Relaxed structures: Al0.1875Ga0.8125P0.875Sb0.125/GaAs on GaAs(001)

Each layer is strained to the substrate's lattice, and an alloy is one quasirandom cell.

Bulk Al0.1875Ga0.8125P0.875Sb0.125, strained in its (001) plane (3 Al, 13 Ga, 14 P and 2 Sb atoms), relaxed in r2SCAN+rVV10:
32
Lattice="7.9917 0 0 0 7.9917 0 0 0 10.814" pbc="T T T"
Ga 0.001 4.009 0.69
Al 0.022 7.981 0.718
Ga 4.002 4.128 0.778
Ga 3.979 7.877 0.817
P 1.985 4.022 2.064
P 6.011 4.022 2.066
P 1.98 7.973 2.067
P 6.011 7.969 2.067
Al 1.999 1.981 3.352
Ga 5.99 2 3.381
Ga 1.98 6.017 3.378
Ga 6.009 5.994 3.409
P 0.02 1.974 4.689
P 3.973 1.978 4.694
P 0.019 6.011 4.686
P 3.973 6.009 4.7
Ga 0.115 4.017 5.937
Ga 3.868 3.994 5.977
Ga 0.004 7.959 6.044
Ga 3.991 7.989 6.075
P 1.968 4.022 7.39
Sb 6.009 4.01 7.409
P 1.974 7.97 7.395
P 6.02 7.957 7.401
Al 1.855 1.998 8.661
Ga 6.144 1.852 8.791
Ga 1.988 6.004 8.786
Ga 5.997 6.115 8.899
P 0.038 1.974 10.187
Sb 3.979 1.984 10.158
P 0.02 6.017 10.179
P 3.976 6.027 10.179

A superlattice of the two layers (5 Al, 24 As, 43 Ga, 22 P and 2 Sb atoms), relaxed in r2SCAN:
96
Lattice="7.9917 0 0 0 7.9917 0 0 0 33.1731" pbc="T T T"
Ga 4.007 0.006 0.697
Al 7.977 0.002 0.715
Ga 3.996 3.993 0.726
Ga 7.99 3.996 0.731
P 2.004 0.01 1.99
P 5.984 0.006 2.049
P 2.003 3.994 2.056
P 5.987 3.99 2.061
Al 1.999 1.968 3.348
Ga 2.014 6.032 3.324
Ga 5.989 1.997 3.398
Ga 5.978 5.995 3.372
P 0.025 6.017 4.626
P 0.023 1.968 4.691
P 3.968 1.971 4.703
P 3.97 6.014 4.697
Ga 0.117 4.031 5.917
Ga 3.866 3.995 5.978
Ga 0.005 7.945 6.032
Ga 3.99 7.986 6.083
P 1.962 4.025 7.387
Sb 6.014 4.01 7.41
P 6.024 7.948 7.403
P 1.969 7.963 7.396
Al 1.854 1.995 8.659
Ga 6.149 1.843 8.799
Ga 1.988 6.002 8.793
Ga 5.998 6.114 8.912
P 0.047 1.967 10.195
Sb 3.975 1.977 10.17
P 0.026 6.019 10.191
P 3.971 6.03 10.193
Ga 0.004 4.007 11.506
Ga 4.001 4.129 11.602
Al 0.035 7.978 11.555
Ga 3.961 7.873 11.665
P 1.981 4.023 12.888
P 6.019 4.026 12.877
P 6.017 7.964 12.886
P 1.971 7.965 12.954
Al 1.999 2.012 14.207
Ga 5.995 2.001 14.182
Ga 6.03 5.993 14.233
Ga 1.967 5.979 14.259
P 4.004 2.007 15.515
P 7.987 2.006 15.523
P 4.005 5.986 15.529
P 7.987 5.989 15.59
Ga 4 0.002 16.838
Ga 7.989 0.014 16.867
Ga 4.004 3.995 16.855
Ga 7.985 3.984 16.876
As 2.005 0.007 18.27
As 5.987 0.006 18.276
As 2.004 3.991 18.276
As 5.989 3.992 18.289
Ga 2.003 1.998 19.696
Ga 5.989 1.996 19.701
Ga 2 5.996 19.687
Ga 5.992 5.997 19.693
As 0.001 1.998 21.111
As 3.995 1.998 21.121
As 0.001 5.996 21.108
As 3.995 5.996 21.112
Ga 0 0.001 22.53
Ga 3.995 -0.001 22.534
Ga 0 3.998 22.529
Ga 3.995 3.999 22.533
As 1.997 0.001 23.952
As 5.994 0.001 23.952
As 1.997 3.998 23.952
As 5.994 3.998 23.952
Ga 1.997 1.999 25.371
Ga 5.993 1.999 25.373
Ga 1.997 5.996 25.372
Ga 5.994 5.996 25.374
As 0 1.998 26.792
As 3.994 1.998 26.792
As 0 5.996 26.793
As 3.994 5.996 26.792
Ga 0 0.002 28.214
Ga 3.994 0.001 28.216
Ga 0.001 3.997 28.21
Ga 3.993 3.998 28.21
As 1.996 0.001 29.638
As 5.994 0.001 29.634
As 1.997 3.998 29.632
As 5.993 3.998 29.622
Ga 5.996 2.007 31.044
Ga 5.995 5.988 31.047
Ga 1.995 2.003 31.055
Ga 1.995 5.992 31.057
As 4.001 2.007 32.462
As 7.985 2.002 32.475
As 4.001 5.988 32.47
As 7.984 5.992 32.477
